Relaxed structures from a DFT study of the asymmetric 52.2° grain boundary (3 -4 0)/(2 -11 10) (Σ75) in L12 Al3Sc

They can include metastable forms and reference structures, such as a clean host or a free molecule. Learned potentials proposed many of the starting structures, and made any amorphous part.

A form of the boundary (360 Al and 120 Sc atoms), relaxed in r2SCAN:
480
Lattice="12.2598 0 -0.0076 -4.0866 20.433 0.0047 2.7041 8.4529 33.5636" pbc="T T T"
Sc 0 0 0
Sc 8.18 0.005 0.003
Al -2.043 10.217 0
Al 2.041 10.213 0.006
Al 6.112 10.223 -0.005
Al 2.052 7.341 0.405
Al 6.144 7.35 0.371
Al 10.231 7.351 0.381
Al -0.004 17.575 0.426
Al 4.069 17.577 0.422
Al 8.155 17.577 0.421
Al 2.059 4.49 0.809
Al 6.14 4.496 0.798
Al 10.23 4.493 0.809
Sc 4.071 14.713 0.836
Sc 8.163 14.72 0.844
Sc -0.014 14.718 0.854
Al 2.044 1.631 1.225
Al 6.132 1.629 1.228
Al 10.217 1.637 1.23
Al 4.084 11.847 1.235
Al 8.176 11.857 1.225
Al 0.007 11.851 1.258
Sc 0.017 8.983 1.643
Sc 4.093 8.978 1.621
Sc 8.193 8.991 1.605
Al 2.034 19.212 1.649
Al -2.058 19.205 1.656
Al 6.105 19.225 1.659
Al 0.021 6.122 2.023
Al 4.1 6.116 2.029
Al 8.194 6.123 2
Al 2.022 16.342 2.079
Al 6.101 16.345 2.075
Al -2.059 16.353 2.071
Sc 4.106 3.263 2.449
Sc 8.17 3.274 2.448
Sc 0.012 3.279 2.455
Al -2.035 13.509 2.5
Al 2.03 13.474 2.487
Al 6.121 13.482 2.451
Al 2.049 10.606 2.884
Al 6.14 10.617 2.857
Al 10.254 10.637 2.855
Al -0.009 20.839 2.863
Al 4.067 20.857 2.921
Al 8.151 20.856 2.897
Al 6.158 7.728 3.189
Al 10.246 7.764 3.236
Al 2.066 7.749 3.277
Sc -0.003 17.982 3.314
Sc 4.045 17.977 3.289
Sc 8.117 17.988 3.277
Al 2.087 4.894 3.694
Al 6.145 4.917 3.661
Al 10.233 4.895 3.696
Al -0.012 15.107 3.743
Al 4.054 15.101 3.694
Al 8.145 15.132 3.719
Al 2.032 2.047 4.096
Al 10.205 2.049 4.099
Al 6.125 2.061 4.126
Sc 4.075 12.234 4.083
Sc 8.198 12.271 4.071
Sc 0.037 12.248 4.159
Al 4.104 9.365 4.462
Al 8.25 9.421 4.451
Al -2.089 19.601 4.53
Al 0.038 9.384 4.563
Al 2.04 19.63 4.56
Al 6.042 19.668 4.554
Sc 8.217 6.564 4.836
Sc 0.033 6.529 4.865
Sc 4.123 6.553 4.9
Al -2.091 16.716 4.899
Al 6.026 16.773 4.947
Al 2.02 16.722 4.971
Al 0.043 3.725 5.325
Al 8.197 3.771 5.299
Al 6.092 13.895 5.294
Al 4.147 3.736 5.379
Al 2.035 13.839 5.362
Al -2.016 13.912 5.425
Al 10.272 11.032 5.701
Al 6.123 11.085 5.7
Sc -0.003 21.235 5.675
Al 2.103 10.898 5.817
Al 6.275 8.204 5.866
Sc 8.128 21.274 5.862
Sc 3.983 21.392 5.935
Al 10.223 8.187 6.078
Al 8.047 18.431 6.077
Al 0.005 18.324 6.206
Al 3.976 18.386 6.185
Al 2.076 8.104 6.277
Sc 4.001 15.387 6.544
Al 6.254 5.301 6.62
Sc 7.974 15.654 6.62
Al 10.312 2.691 6.733
Al 2.144 5.303 6.673
Al 10.112 5.426 6.702
Sc 0.05 15.516 6.667
Al 2.116 2.559 6.841
Al 8.221 12.817 6.837
Al 4.051 12.497 7.012
Al 0.293 12.665 7.208
Al 5.788 2.532 7.295
Sc 4.379 9.447 7.272
Sc 8.133 9.957 7.291
Al -2.067 19.914 7.296
Al 5.899 19.975 7.41
Sc -0.062 9.766 7.534
Al -2.137 17.216 7.546
Al 1.937 19.839 7.459
Al 0 6.938 7.581
Al 8.172 3.39 7.995
Al 4.154 6.555 8.033
Al 2.178 17.067 7.983
Al 6.103 13.935 8.114
Al 5.474 17.285 8.098
Sc 12.298 4.17 8.305
Al 10.372 11.8 8.285
Al 10.064 14.458 8.334
Al 6.801 7.459 8.354
Al -0.143 21.393 8.454
Al 9.675 8.149 8.704
Al 2.501 10.734 8.741
Sc 7.934 18.689 8.826
Al 1.7 14.328 8.925
Al -3.174 21.851 8.853
Al 5.524 11.323 9
Al 3.544 21.323 8.952
Sc -0.157 18.43 9.172
Sc 3.286 3.763 9.256
Al 6.073 4.763 9.335
Sc 6.223 22.192 9.312
Al 8.028 12.147 9.361
Al 4.169 15.134 9.502
Sc 8.841 5.61 9.659
Sc 1.954 7.698 9.697
Al 6.98 15.906 9.725
Al 11.497 6.621 9.956
Al 4.671 8.646 9.989
Al 9.541 16.751 10.031
Al 2.667 18.858 10.034
Al 5.459 19.635 10.174
Sc 7.403 9.492 10.32
Al 10.123 10.346 10.347
Sc 0.5 11.618 10.368
Al 3.353 12.574 10.537
Al 1.402 22.563 10.47
Al -1.243 21.58 10.721
Al 8.193 3.089 10.776
Al 8.002 20.583 10.797
Al 8.884 14.249 10.904
Sc -0.614 15.203 10.933
Al 10.869 4.054 10.959
Al 1.357 5.052 10.989
Al 4.006 6.012 11.009
Sc 6.107 13.404 10.951
Al 2.049 16.316 10.977
Al 6.752 6.91 11.235
Sc 4.809 17.191 11.366
Al 9.476 7.832 11.471
Al -0.048 8.885 11.477
Al 2.615 9.879 11.601
Al 7.521 18.045 11.558
Al 0.71 19.966 11.634
Sc -2.08 19.044 11.742
Al 5.359 10.799 11.846
Sc 3.437 20.976 11.868
Al 8.119 11.688 12.081
Al 10.854 12.689 12.147
Al 6.108 21.953 12.122
Sc 8.871 22.884 12.099
Al 3.394 3.435 12.201
Al 1.334 13.66 12.218
Sc 6.098 4.356 12.309
Al 4.052 14.647 12.407
Al 8.827 5.275 12.533
Al 6.824 15.545 12.612
Sc 11.55 6.28 12.728
Al 2.004 7.233 12.712
Al 0.039 17.453 12.694
Al 9.594 16.458 12.769
Sc 4.71 8.188 12.853
Al 2.732 18.403 12.949
Al 7.43 9.108 13.114
Al 5.468 19.353 13.124
Sc 10.172 10.066 13.211
Al 0.634 11.063 13.303
Al 8.188 20.31 13.411
Al -1.365 21.246 13.447
Al 1.324 22.192 13.433
Sc 3.355 12.031 13.461
Al 6.093 12.947 13.69
Al 4.044 23.16 13.654
Al 10.888 3.668 13.793
Sc 8.838 13.886 13.807
Al 1.358 4.639 13.869
Al -0.679 14.857 13.89
Al 4.052 5.599 13.967
Sc 2.026 15.834 14.015
Al 6.769 6.533 14.135
Al 4.757 16.778 14.215
Al 9.498 7.485 14.328
Al 12.234 8.461 14.417
Sc 7.501 17.701 14.389
Al 2.667 9.411 14.505
Al 10.234 18.648 14.528
Sc 0.682 19.61 14.593
Al 5.401 10.352 14.7
Al 3.387 20.576 14.741
Al 8.146 11.296 14.89
Sc 6.103 21.533 14.949
Al 10.875 12.267 14.993
Al 8.843 22.499 15.037
Al 1.321 13.23 15.096
Sc -0.69 23.446 15.114
Al 6.104 3.959 15.247
Al 4.053 14.189 15.27
Sc 8.829 4.9 15.416
Al 6.8 15.121 15.451
Al 11.552 5.86 15.561
Sc 2.012 6.813 15.64
Al 9.536 16.067 15.593
Al -0.004 17.035 15.689
Al 4.73 7.765 15.756
Al 2.718 17.994 15.827
Sc 7.454 8.705 15.956
Al 5.438 18.939 15.999
Al 10.182 9.671 16.088
Sc 0.641 10.635 16.194
Al 8.165 19.892 16.18
Al 3.365 11.594 16.321
Al -1.364 20.853 16.271
Al 1.356 21.813 16.357
Sc 6.098 12.531 16.499
Al 4.069 22.766 16.536
Al 8.839 13.476 16.663
Al 6.793 23.708 16.687
Al 13.601 4.228 16.775
Sc 11.558 14.445 16.775
Al 4.064 5.181 16.878
Al 2.018 15.414 16.901
Al 6.787 6.123 17.028
Sc 4.758 16.358 17.065
Al 9.501 7.077 17.208
Al 7.492 17.296 17.244
Al 12.221 8.036 17.294
Al 2.691 8.998 17.385
Sc 10.215 18.255 17.371
Al 0.674 19.219 17.476
Al 5.418 9.95 17.565
Sc 3.402 20.185 17.609
Al 8.138 10.895 17.737
Al 6.126 21.125 17.808
Al 10.861 11.855 17.875
Sc 8.844 22.076 17.925
Al 1.32 12.822 17.971
Al -0.696 23.03 18.003
Al 4.056 13.768 18.114
Sc 2.028 23.989 18.149
Al 6.803 14.701 18.295
Al 4.752 24.931 18.318
Sc 11.547 5.443 18.45
Al 2.013 6.391 18.528
Al 9.536 15.66 18.468
Sc 4.753 7.356 18.616
Al -0.019 16.623 18.572
Al 2.71 17.593 18.674
Al 7.469 8.314 18.823
Al 5.456 18.537 18.865
Sc 10.174 9.28 18.972
Al 0.623 10.242 19.036
Al 8.189 19.478 19.059
Al -1.377 20.428 19.147
Sc 3.355 11.189 19.176
Al 1.359 21.405 19.236
Al 6.099 12.112 19.349
Al 4.088 22.356 19.429
Sc 8.831 13.056 19.549
Al 6.804 23.291 19.597
Al 11.535 14.032 19.675
Al 9.499 24.25 19.696
Sc 2.018 15.003 19.758
Al -0.032 25.221 19.771
Al 6.812 5.729 19.91
Al 4.763 15.942 19.874
Al 9.532 6.698 20.131
Al 12.221 7.643 20.117
Sc 7.501 16.858 20.104
Al 2.668 8.579 20.153
Al 10.223 17.827 20.262
Al 5.388 9.536 20.441
Sc 0.684 18.824 20.353
Al 3.426 19.781 20.45
Al 8.124 10.486 20.616
Sc 6.147 20.701 20.711
Al 1.262 12.432 20.796
Sc -0.693 22.609 20.836
Al 10.817 11.436 20.87
Al 8.852 21.657 20.852
Al 4.033 13.345 20.953
Al 2.029 23.614 21.031
Al 6.805 14.242 21.158
Al 9.522 15.23 21.347
Sc 4.758 24.534 21.255
Al 4.748 6.936 21.442
Al 0.002 16.2 21.417
Al 7.462 25.455 21.363
Sc 1.985 6.005 21.466
Al 2.737 17.202 21.484
Sc 7.419 7.914 21.696
Al 5.497 18.091 21.718
Sc 12.936 9.846 21.822
Al 10.146 8.924 21.93
Al 3.335 10.844 22.006
Al 8.241 19.011 21.963
Al 10.904 20.005 22.088
Al 1.38 21.057 22.093
Sc 6.048 11.699 22.199
Al 4.105 21.98 22.329
Al 8.807 12.574 22.588
Sc 11.47 13.686 22.631
Sc 4.749 15.486 22.614
Al 6.851 22.878 22.555
Al 9.499 23.837 22.575
Al -0.012 24.835 22.606
Al 1.972 14.64 22.661
Al 12.099 7.31 22.843
Al 2.855 8.306 22.767
Al 2.663 25.8 22.788
Al 7.503 16.315 23.028
Al 9.455 6.326 23.094
Sc 10.356 17.271 23.196
Al 0.734 18.543 23.217
Sc 3.453 19.397 23.245
Al 5.397 9.254 23.39
Al 8.189 10.032 23.531
Al 1.315 12.138 23.533
Al 6.185 20.244 23.575
Al -0.641 22.268 23.608
Al 3.877 12.983 23.839
Sc 8.902 21.191 23.867
Sc 2.015 23.28 23.906
Al 6.688 13.756 24.062
Al 2.829 16.743 24.204
Al 4.783 24.127 24.229
Sc 4.633 6.698 24.253
Sc 7.57 25.126 24.308
Sc 11.013 10.46 24.392
Al 7.312 7.567 24.612
Al 9.156 14.562 24.639
Al 5.333 17.567 24.564
Al 14.031 7.038 24.711
Sc 2.922 10.201 24.738
Al 8.355 18.156 24.823
Al 1.181 20.74 24.86
Al 10.999 7.496 25.11
Al 0.792 14.431 25.231
Al 4.055 21.431 25.21
Al 0.484 17.089 25.279
Sc -1.441 24.72 25.259
Al 4.753 14.954 25.45
Al 5.382 11.604 25.467
Al 6.702 22.334 25.532
Al 8.678 11.822 25.581
Al 2.684 25.499 25.57
Al 12.993 11.673 26.019
Sc 10.918 19.123 26.031
Al 10.856 21.951 25.984
Al 8.919 9.051 26.105
Al 4.957 8.915 26.154
Al 12.923 8.976 26.268
Sc 2.724 18.932 26.274
Sc 6.477 19.443 26.292
Al 5.069 26.358 26.269
Al 10.564 16.225 26.357
Al 6.805 16.393 26.553
Al 2.636 16.072 26.728
Al 8.74 26.331 26.723
Al 0.544 26.199 26.832
Sc 2.882 13.236 26.944
Sc 10.807 13.374 26.898
Al 0.745 23.463 26.862
Al 4.602 23.588 26.944
Al 8.713 23.587 26.891
Sc 6.855 13.503 27.02
Al 8.781 20.786 27.287
Al 6.88 10.503 27.379
Al 10.852 10.565 27.358
Al 2.809 10.459 27.487
Al 0.633 20.702 27.487
Sc 6.874 7.497 27.629
Sc 2.729 7.615 27.702
Al 8.753 17.991 27.748
Al 4.581 20.685 27.698
Sc 10.86 7.654 27.889
Al 4.734 17.804 27.864
Al 0.585 17.857 27.863
Al 12.873 14.978 28.14
Al 8.822 15.051 28.202
Al 6.709 25.153 28.186
Al 10.813 25.165 28.239
Al 4.764 14.995 28.27
Al 2.66 25.119 28.265
Al 4.83 12.116 28.617
Al 8.837 12.167 28.594
Al 12.947 12.173 28.666
Sc 2.639 22.326 28.729
Sc 6.733 22.336 28.664
Sc 10.823 22.361 28.699
Al 4.815 9.221 29.011
Al 8.817 9.26 29.004
Al 12.946 9.289 29.034
Al 10.818 19.506 29.002
Al 2.606 19.469 29.113
Al 6.752 19.525 29.103
Sc 10.819 16.641 29.406
Al 4.731 26.828 29.438
Sc 2.658 16.619 29.493
Sc 6.782 16.656 29.482
Al 0.651 26.841 29.465
Al 8.824 26.842 29.469
Al 2.711 13.758 29.846
Al 10.868 13.782 29.821
Al 6.802 13.789 29.87
Al 0.624 23.995 29.869
Al 4.712 23.972 29.903
Al 8.77 23.996 29.87
Sc 10.859 10.907 30.25
Sc 2.739 10.902 30.287
Sc 6.811 10.913 30.275
Al 0.61 21.125 30.328
Al 8.79 21.14 30.288
Al 4.699 21.162 30.376
Al 6.789 8.032 30.644
Al 2.705 8.034 30.667
Al 10.865 8.05 30.701
Al 0.603 18.253 30.709
Al 4.717 18.273 30.707
Al 8.808 18.284 30.681
Al 4.735 15.407 31.113
Al 8.826 15.415 31.078
Al 12.892 15.38 31.065
Sc 2.687 25.615 31.117
Sc 6.751 25.627 31.115
Sc 10.844 25.61 31.109
Al 4.755 12.545 31.489
Al 8.834 12.547 31.486
Al 12.916 12.537 31.494
Al 6.757 22.774 31.536
Al 10.835 22.767 31.542
Al 2.663 22.766 31.565
Al 4.752 9.665 31.906
Al 8.822 9.678 31.915
Al 12.914 9.684 31.908
Sc 6.763 19.912 31.943
Sc 10.839 19.906 31.921
Sc 2.663 19.899 31.96
Al 2.681 17.032 32.339
Al 6.773 17.043 32.329
Al 10.85 17.038 32.307
Al 0.639 27.252 32.334
Al 4.724 27.26 32.337
Al 8.813 27.258 32.339
Sc 2.694 14.169 32.72
Sc 6.785 14.176 32.729
Sc 10.871 14.172 32.71
Al 0.626 24.396 32.756
Al 4.716 24.394 32.766
Al 8.798 24.399 32.756
Al 2.701 11.313 33.144
Al 6.787 11.313 33.143
Al 10.86 11.315 33.138
Al 0.626 21.538 33.183
Al 4.712 21.539 33.194
Al 8.804 21.548 33.159
Sc 6.762 8.451 33.557
